Relaxed surfaces of PtTe4 (P4/m)

Miller indices refer to the conventional cell with roughly a = 6.5 Å, c = 3.1 Å. A slab's termination, or an adsorbate's site, needn't be the most stable one. Unless it was free, the lattice is the bulk crystal's, which may come from another functional.

A (100) slab (2 Pt and 8 Te atoms), relaxed in r2SCAN+rVV10:
10
Lattice="3.1139 0 0 0 6.7107 0 0 0 25.7031" pbc="T T F"
Te 0 0.531 7.004
Te 0 4.373 8.206
Pt 0 6.623 9.556
Te 0 2.363 10.441
Te 0 5.535 11.928
Te 0 1.176 13.775
Te 0 4.348 15.262
Pt 0 0.088 16.147
Te 0 2.338 17.498
Te 0 6.179 18.699

A (310) slab (6 Pt and 24 Te atoms), relaxed in r2SCAN+rVV10:
30
Lattice="3.1139 0 0 0 21.2211 0 0 0 30.0963" pbc="T T F"
Te 0 17.074 7.375
Te 0 10.283 9.296
Te 0 14.184 9.373
Te 0 19.297 9.717
Pt 0 16.721 9.963
Te 0 7.928 11.332
Te 0 4.004 11.5
Pt 0 10.482 11.911
Te 0 13.08 12.007
Te 0 16.503 12.552
Te 0 19.278 13.379
Te 0 1.664 13.692
Pt 0 4.254 14.113
Te 0 6.848 14.079
Te 0 10.256 14.525
Te 0 13.088 15.571
Te 0 16.495 16.018
Pt 0 19.089 15.983
Te 0 0.458 16.404
Te 0 4.065 16.717
Te 0 6.841 17.544
Te 0 10.264 18.089
Pt 0 12.861 18.185
Te 0 19.339 18.596
Te 0 15.415 18.765
Pt 0 6.622 20.133
Te 0 4.046 20.38
Te 0 9.16 20.723
Te 0 13.06 20.8
Te 0 6.269 22.721

A (210) slab (5 Pt and 20 Te atoms), relaxed in r2SCAN+rVV10:
25
Lattice="3.1139 0 0 0 15.0056 0 0 0 31.5383" pbc="T T F"
Te 0 11.977 7.474
Te 0 14.411 9.58
Te 0 9.282 9.823
Pt 0 11.87 10.086
Te 0 5.423 10.239
Te 0 3.344 12.533
Te 0 8.535 12.584
Te 0 11.936 12.687
Pt 0 5.953 12.812
Te 0 14.821 13.148
Te 0 2.598 15.429
Te 0 6.023 15.436
Pt 0 0 15.769
Te 0 8.983 16.102
Te 0 12.408 16.11
Te 0 0.184 18.39
Pt 0 9.053 18.726
Te 0 3.069 18.852
Te 0 6.471 18.955
Te 0 11.661 19.005
Te 0 9.582 21.299
Pt 0 3.135 21.452
Te 0 5.724 21.716
Te 0 0.594 21.958
Te 0 3.028 24.064

A (130) slab (6 Pt and 24 Te atoms), relaxed in r2SCAN+rVV10:
30
Lattice="3.1139 0 0 0 21.2211 0 0 0 28.624" pbc="T T F"
Te 0 20.822 6.779
Te 0 17.608 7.013
Pt 0 19.375 8.931
Te 0 5.828 9.07
Te 0 2.691 9.208
Te 0 17.377 10.619
Te 0 0.099 10.652
Pt 0 4.346 11.241
Te 0 12.021 11.337
Te 0 8.922 11.547
Te 0 6.299 12.969
Te 0 2.481 13.062
Te 0 18.74 13.165
Te 0 14.98 13.386
Pt 0 10.625 13.562
Pt 0 16.962 15.062
Te 0 12.608 15.238
Te 0 8.847 15.459
Te 0 3.886 15.562
Te 0 0.067 15.655
Te 0 18.665 17.077
Te 0 15.566 17.287
Pt 0 2.02 17.383
Te 0 6.267 17.972
Te 0 10.21 18.005
Te 0 3.676 19.416
Te 0 0.538 19.554
Pt 0 8.213 19.693
Te 0 9.979 21.611
Te 0 6.765 21.845

A (110) slab (3 Pt and 12 Te atoms), relaxed in r2SCAN+rVV10:
15
Lattice="3.1139 0 0 0 9.4904 0 0 0 28.7428" pbc="T T F"
Te 0 8.907 7.369
Te 0 2.348 8.697
Pt 0 0.051 9.902
Te 0 6.98 10.385
Te 0 3.78 11.92
Te 0 0.854 12.385
Te 0 7.13 13.302
Pt 0 4.745 14.371
Te 0 2.361 15.441
Te 0 8.636 16.358
Te 0 5.711 16.823
Te 0 2.511 18.358
Pt 0 9.44 18.841
Te 0 7.143 20.046
Te 0 0.583 21.373

A (120) slab (5 Pt and 20 Te atoms), relaxed in r2SCAN+rVV10:
25
Lattice="3.1139 0 0 0 15.0056 0 0 0 30.463" pbc="T T F"
Te 0 10.714 7.178
Te 0 13.912 7.422
Pt 0 12.171 9.344
Te 0 1.649 10.155
Te 0 4.817 10.417
Te 0 9.967 10.735
Te 0 13.844 11.333
Pt 0 3.057 12.367
Te 0 7.354 13.18
Te 0 10.987 13.489
Te 0 0.945 13.901
Te 0 4.702 14.397
Pt 0 9.003 15.232
Te 0 13.304 16.066
Te 0 2.056 16.562
Te 0 7.02 16.975
Te 0 10.652 17.283
Pt 0 14.95 18.096
Te 0 4.163 19.13
Te 0 8.039 19.728
Te 0 13.19 20.046
Te 0 1.352 20.308
Pt 0 5.835 21.119
Te 0 4.094 23.041
Te 0 7.293 23.285
